Relaxed structures: amorphous La48Si47Y5 oxide

A learned potential made each cell by melting and quenching, and set its density. DFT then relaxed only the atoms.

A cell of the glass (La14O52Si14Y2), relaxed in r2SCAN:
82
Lattice="10.6372 0 0 0 10.6372 0 0 0 10.6372" pbc="T T T"
O 8.782 5.329 0.286
La 4.64 8.592 0.268
O 3.005 0.485 0.446
La 9.518 7.952 0.589
Si 7.004 0.514 0.697
O 3.866 3.327 0.746
Y 6.578 5.643 0.848
O 8.597 0.675 0.904
O 6.211 1.946 0.861
O 4.539 6.355 1.234
O 7.206 7.824 1.33
O 0.412 9.475 1.547
O 1.735 5.152 1.56
O 0.419 1.834 1.782
O 6.298 10.227 1.906
La 10.281 4.128 2.097
La 2.675 1.945 2.347
O 9.876 6.565 2.439
O 2.959 8.721 2.412
Si 7.098 8.923 2.56
Si 1.438 9.261 2.757
La 3.088 6.334 2.893
O 6.955 4.92 2.987
O 8.581 9.347 2.973
Y 9.642 0.698 3.069
O 8.614 2.785 3.281
O 6.059 8.332 3.64
O 1.568 10.62 3.62
O 0.906 8.049 3.792
O 1.309 3.176 3.94
Si 10.309 6.971 3.918
Si 7.419 3.668 3.954
O 6.101 2.734 4.23
O 3.752 1.501 4.443
O 0.516 5.608 4.496
La 4.036 9.564 4.569
Si 1.434 4.33 5.028
O 9.123 7.095 4.969
O 2.974 4.884 5.051
La 6.741 6.645 5.137
Si 5.209 1.744 5.153
O 3.988 7.196 5.152
O 5.826 0.23 5.255
O 9.849 0.9 5.321
O 7.856 4.381 5.371
La 1.583 1.344 6.226
Si 3.711 5.929 6.154
O 2.692 9.966 6.357
O 0.935 3.88 6.465
O 5.144 5.304 6.479
O 5.04 2.225 6.682
Si 9.159 0.942 6.788
La 9.909 5.665 6.886
O 7.783 1.728 7.056
O 10.494 8.002 7.197
O 6.204 8.352 7.218
O 8.697 10.033 7.261
O 2.737 6.244 7.392
O 7.551 6.176 7.395
La 6.69 3.813 7.552
La 6.106 0.055 7.692
O 10.359 1.334 7.787
La 2.1 8.481 8.041
Si 9.531 8.912 8.098
Si 6.936 7.386 8.292
O 8.95 4.172 8.467
O 2.14 1.208 8.688
O 8.353 8.069 8.893
O 3.989 9.94 8.946
O 0.129 5.931 9.29
O 10.461 9.436 9.325
O 4.668 1.793 9.376
Si 3.409 0.715 9.535
O 6.064 6.985 9.576
Si 9.751 4.72 9.744
O 5.947 4.053 9.942
O 2.756 7.525 10.043
O 6.613 10.366 9.99
La 2.551 5.311 10.075
La 0.138 1.1 10.17
O 0.034 3.556 10.406
Si 5.161 2.798 10.589

A cell of the glass (La15O52Si14Y), relaxed in r2SCAN:
82
Lattice="10.653 0 0 0 10.653 0 0 0 10.653" pbc="T T T"
O 3.718 3.223 0.156
La 3.206 5.772 0.353
O 0.037 10.268 0.475
La 8.917 2.033 0.678
Y 9.991 5.909 0.658
O 8.96 8.144 0.723
La 5.124 1.433 0.835
O 6.805 3.239 0.802
O 1.302 4.809 1.148
O 0.837 2.105 1.178
O 7.84 5.656 1.213
O 5.358 5.626 1.328
Si 9.577 9.477 1.353
Si 6.639 4.642 1.557
Si 0.879 3.499 1.996
O 8.599 10.611 1.994
O 9.944 3.753 2.326
O 3.826 0.303 2.423
La 1.481 0.214 2.484
O 10.465 8.98 2.724
O 10.059 6.421 2.859
O 6.34 1.635 3.097
O 5.535 8.995 3.104
O 6.605 4.29 3.219
O 1.949 3.377 3.257
Si 9.707 7.803 3.602
Si 4.268 9.904 3.599
O 8.123 8.101 3.695
O 2.896 9.062 3.846
O 3.302 5.697 3.892
La 5.931 6.795 3.98
Si 6.702 2.844 4.09
La 7.396 10.322 4.163
O 0.505 0.926 4.299
Si 2.461 4.42 4.44
La 9.34 4.836 4.49
O 8.27 2.671 4.552
O 4.808 0.004 4.936
O 1.06 5.051 5.09
O 10.286 7.653 5.115
La 2.072 7.45 5.317
O 5.953 2.847 5.546
O 7.322 5.77 5.474
Si 0.136 0.557 5.808
O 3.129 3.728 5.764
O 9.24 10.587 5.893
O 4.507 7.054 6.018
O 6.596 8.634 6.042
O 1.28 10.323 6.571
O 0.033 1.931 6.775
La 8.313 2.218 6.937
La 4.414 0.963 6.974
La 5.432 4.746 7.022
La 8.689 7.861 7.046
Si 5.461 7.971 6.987
O 9.582 4.665 7.17
La 1.26 4.153 7.361
O 1.47 6.725 7.505
O 6.688 0.679 7.719
O 4.534 9.094 7.767
O 6.113 6.931 8.056
O 7.364 4.064 8.268
O 4.847 2.776 8.38
O 10.478 8.616 8.43
O 2.294 2.286 8.606
Si 8.774 4.785 8.618
La 0.737 0.259 8.828
O 3.249 4.763 8.79
Si 1.093 7.676 8.764
O 7.632 9.137 8.844
Si 7.521 0.079 9.003
O 8.98 0.894 8.98
O 2.254 8.853 9.01
O 8.678 6.335 9.096
Si 3.517 3.185 9.213
Si 3.843 9.15 9.304
O 3.921 0.052 9.684
O 9.618 4.018 9.795
O 1.062 6.818 10.13
O 4.436 8.009 10.271
O 6.936 0.49 10.45
La 6.881 7.476 10.379

A cell of the glass (La14O52Si14Y2), relaxed in r2SCAN:
82
Lattice="10.6372 0 0 0 10.6372 0 0 0 10.6372" pbc="T T T"
La 10.228 0.057 0.097
O 2.758 6.2 0.1
La 4.035 1.126 0.338
Y 6.231 8.932 0.3
Si 5.827 5.367 0.374
O 7.445 5.367 0.409
O 0.533 8.537 0.548
O 3.485 8.728 0.529
O 2.476 3.077 0.632
O 10.555 2.35 0.721
O 5.277 6.878 0.9
La 9.403 6.955 0.852
La 8.342 3.149 1.035
Si 3.626 7.183 1.038
O 5.148 4.301 1.342
O 1.753 0.703 1.521
Si 1.329 2.3 1.555
O 5.473 10.509 1.622
O 8.188 0.636 1.679
O 7.932 8.63 1.839
O 10.086 4.909 1.928
La 1.724 9.129 2.504
O 3.12 7.007 2.558
Si 8.526 9.956 2.587
O 10.116 9.821 2.743
La 3.407 4.399 2.839
O 4.156 1.827 2.889
O 1.39 2.942 3.022
Y 6.319 1.001 3.224
O 7.712 2.87 3.264
O 10.15 7.048 3.334
Si 10.421 5.441 3.426
O 7.786 10.11 4.049
O 1.249 5.3 4.184
Si 3.65 1.51 4.402
O 9.353 4.717 4.455
O 2.264 0.643 4.639
Si 8.285 3.456 4.696
O 4.73 5.59 4.764
O 1.965 8.729 4.855
O 3.402 2.976 5.039
O 7.201 6.964 4.99
O 4.944 0.818 5.136
La 9.062 8.187 5.088
O 9.317 2.388 5.392
Si 5.741 6.64 5.523
La 0.974 3.35 5.647
O 7.006 3.735 5.605
Si 1.611 10.095 5.615
La 2.718 6.67 5.751
O 4.883 8.017 5.83
O 0.029 10.224 5.778
La 5.072 3.449 6.756
O 0.801 7.192 7.035
O 2.472 10.208 7.044
La 9.225 0.913 7.122
O 2.736 4.414 7.111
O 5.731 5.947 7.08
La 5.462 9.931 7.136
O 7.888 9.415 7.221
O 10.5 4.699 7.385
O 6.674 1.573 7.624
O 0.978 1.749 7.598
O 8.982 7.115 7.643
Si 10.385 6.23 7.822
Si 2.244 0.88 8.124
O 3.402 6.819 8.126
O 3.65 1.668 8.259
Si 4.995 6.618 8.398
Si 8.756 8.604 8.366
O 10.133 9.471 8.543
O 5.574 8.05 8.826
Si 6.85 1.355 9.242
La 2.044 4.537 9.222
La 1.786 8.282 9.233
O 0.175 6.294 9.412
O 1.958 0.118 9.525
O 8.478 1.233 9.467
O 5.222 5.352 9.457
O 5.953 10.627 9.484
O 8.179 8.446 9.853
O 6.299 2.443 10.288

A cell of the glass (La15O52Si14Y), relaxed in r2SCAN:
82
Lattice="10.653 0 0 0 10.653 0 0 0 10.653" pbc="T T T"
La 8.241 6.062 0.037
La 1.846 6.506 0.175
O 7.944 3.194 0.252
O 10.407 5.024 0.405
O 3.271 0.227 0.679
O 6.006 9.911 0.672
O 1.705 3.001 0.779
O 3.917 7.507 0.797
O 8.188 8.431 0.795
La 10.256 9.678 0.918
O 3.658 4.971 1.155
O 10.387 1.296 1.343
O 6.197 6.102 1.313
Si 4.587 6.221 1.577
Si 7.186 9.403 1.636
La 3.931 2.636 1.651
Si 0.814 2.325 1.933
Si 10.382 5.033 2.05
O 8.106 0.006 2.171
La 8.18 2.381 2.397
O 8.877 5.52 2.425
O 1.596 9.153 2.436
La 4.029 9.343 2.367
O 1.032 5.876 2.479
O 10.45 3.478 2.614
O 6.59 8.728 2.98
O 1.795 1.847 3.102
O 6.036 3.527 3.148
O 4.401 6.544 3.179
O 9.928 8.877 3.444
O 4.668 0.82 3.501
La 6.932 6.328 3.638
Si 0.841 9.015 3.888
O 3.584 3.759 4.269
Y 2.328 5.789 4.364
Si 5.183 3.722 4.526
O 8.664 1.622 4.61
O 1.434 7.758 4.725
La 8.309 9.958 4.652
O 1 10.237 4.987
Si 4.811 0.92 5.087
O 4.086 8.763 5.12
O 0.478 4.81 5.307
O 5.77 5.002 5.311
La 1.425 1.997 5.377
O 5.549 2.385 5.521
O 6.768 7.968 5.48
O 5.904 10.475 5.706
O 8.449 5.223 5.901
Si 5.47 8.858 5.923
O 3.478 0.92 6.012
Si 10.01 5.194 6.417
La 8.242 2.578 6.619
O 2.754 6.253 6.58
La 2.297 8.745 6.75
O 8.281 10.645 7.074
O 2.353 3.497 7.162
La 6.369 6.134 7.304
O 10.353 6.589 7.252
O 10.524 1.242 7.463
O 9.965 3.959 7.517
O 5.297 8.453 7.49
Si 2.885 5.012 7.614
O 10.342 9.103 7.579
O 4.458 4.779 7.944
Si 9.674 10.595 7.937
La 4.361 2.312 8.045
Si 9.795 7.699 8.315
O 6.911 2.105 8.546
O 8.168 7.576 8.489
O 4.583 0.123 8.967
O 1.994 5.201 8.975
La 6.708 9.931 9.05
O 2.426 1.421 9.129
O 7.05 4.701 9.056
La 0.731 3.053 9.21
O 2.302 9.364 9.202
O 9.257 10.54 9.498
Si 3.108 0.021 9.725
Si 6.795 3.228 9.773
O 10.44 7.581 9.804
O 5.305 2.923 10.344

A cell of the glass (La14O52Si14Y2), relaxed in r2SCAN:
82
Lattice="10.6372 0 0 0 10.6372 0 0 0 10.6372" pbc="T T T"
O 0.555 3.782 0.054
O 6.9 7.459 0.204
O 9.96 1.545 0.438
Si 9.753 3.157 0.438
Si 2.086 8.224 0.399
O 1.235 6.939 0.865
La 1.94 1.481 1.062
O 6.858 2.272 1.117
O 6.205 9.804 1.094
O 4.159 4.828 1.162
O 4.182 0.846 1.511
O 1.938 9.447 1.533
O 9.169 6.193 1.943
O 9.3 3.563 1.969
La 5.5 6.914 2.021
O 10.014 8.907 1.97
Si 5.194 10.436 2.23
O 6.908 4.787 2.428
La 1.903 5.376 2.392
La 8.581 0.885 2.5
Si 8.509 4.878 2.64
Si 0.67 9.624 2.602
O 0.483 0.587 2.78
La 5.34 3.025 2.79
O 2.617 3 2.934
O 3.462 6.713 3.115
O 4.576 9.234 3.094
O 6.159 0.695 3.222
O 6.985 7.652 3.823
La 9.462 7.541 4.037
O 1.005 9.059 4.089
O 8.958 5.046 4.181
O 8.848 9.809 4.246
Si 2.084 2.859 4.473
O 8.601 1.92 4.576
O 1.161 6.327 4.629
O 0.525 2.799 4.674
La 3.185 8.212 4.787
O 5.659 5.679 5.037
O 2.736 1.493 5.148
O 5.129 2.639 5.198
O 2.68 4.218 5.224
Si 6.412 7.078 5.238
La 6.801 10.235 5.369
La 10.401 0.452 5.492
Y 9.36 3.624 5.815
Si 1.83 5.53 5.88
O 5.403 8.192 5.886
Si 4.112 1.701 6.035
O 7.825 7.055 6.146
O 4.778 0.343 6.541
O 3.009 6.429 6.577
O 8.386 0.095 6.809
La 5.203 4.472 6.913
O 0.72 4.889 6.856
O 7.717 4.579 7.067
O 10.351 2.277 7.446
O 3.693 2.492 7.414
Si 7.726 6.142 7.575
O 0.418 10.055 7.594
O 6.16 6.39 8.005
O 3.035 9.297 7.99
La 1.503 3.315 8.418
Y 4.303 7.498 8.496
O 8.873 6.556 8.584
Si 1.636 9.849 8.596
La 9.053 0.706 8.769
La 4.522 0.64 8.981
O 3.72 5.228 9.064
O 6.746 1.653 9.171
O 5.725 9.233 9.168
O 2.015 0.625 9.379
O 1.148 8.776 9.774
O 5.828 3.97 9.911
O 8.496 3.468 10.056
O 8.277 9.521 10.123
O 3.404 2.856 10.199
Si 6.963 2.843 10.253
Si 4.233 4.264 10.268
Si 6.765 9.006 10.394
La 9.482 7.433 10.591
O 3.603 7.938 10.629

A cell of the glass (La15O52Si14Y), relaxed in r2SCAN:
82
Lattice="10.653 0 0 0 10.653 0 0 0 10.653" pbc="T T T"
O 8.485 4.869 0.105
O 3.718 10.374 0.118
La 4.602 7.961 0.157
La 5.982 0.874 0.29
O 6.429 6.318 0.414
Si 3.753 4.402 0.48
O 1.817 1.57 0.56
O 1.037 9.788 0.594
Si 8.659 3.318 0.706
Si 2.38 0.116 0.906
O 10.259 3.234 1.037
O 2.287 4.084 1.096
La 0.466 5.7 1.18
O 2.679 7.257 1.506
O 4.833 4.222 1.743
O 7.899 0.131 1.991
O 7.842 3.312 2.093
O 5.499 9.472 2.113
Y 9.886 9.459 2.276
O 2.509 0.163 2.53
O 5.407 1.696 2.626
La 7.236 5.679 2.575
La 1.341 2.363 2.748
O 7.915 8.279 2.689
Si 6.997 9.611 2.69
O 9.428 5.797 2.791
Si 2.209 7.319 3.024
O 0.736 8.037 2.997
Si 4.93 3.195 3.056
O 10.385 0.541 3.562
O 1.813 5.852 3.657
O 3.477 3.03 3.78
La 7.909 1.878 4.019
O 6.071 3.848 4.027
O 3.384 8.002 3.964
La 4.253 10.457 4.023
O 6.761 10.228 4.22
La 10.166 6.672 4.752
O 9.689 9.039 4.853
O 0.768 3.054 5.025
Si 10.444 10.499 5.112
O 8.899 3.911 5.337
O 4.745 5.998 5.334
O 7.807 6.693 5.401
Si 3.959 7.413 5.45
La 2.677 4.546 5.527
O 1.262 10.399 5.753
O 9.244 0.664 5.865
O 4.863 8.673 5.889
La 7.408 8.823 5.987
Si 10.343 3.715 6.082
O 4.528 0.74 6.197
O 6.9 2.085 6.244
La 6.753 4.777 6.295
O 2.602 7.066 6.266
O 0.415 5.178 6.364
Si 5.561 1.631 7.037
O 4.849 3.122 7.328
O 10.156 2.956 7.506
La 2.822 10.077 7.634
La 8.569 1.272 8.042
O 2.67 4.223 8.049
O 8.281 9.467 8.117
O 2.865 1.683 8.43
O 6.025 1.014 8.458
Si 3.694 3.056 8.498
O 6.877 5.078 8.577
La 2.063 6.575 8.558
O 3.681 8.281 8.772
O 0.911 8.789 8.766
O 10.589 0.573 9.211
O 8.208 7.164 9.383
La 0.866 2.929 9.518
Si 8.084 8.769 9.567
O 0.561 5.289 9.711
Si 0.188 9.758 9.803
Si 7.422 5.808 9.884
O 4.249 3.206 10.047
O 8.109 2.222 10.306
O 3.744 5.744 10.266
O 6.757 9.319 10.276
O 9.438 9.153 10.497
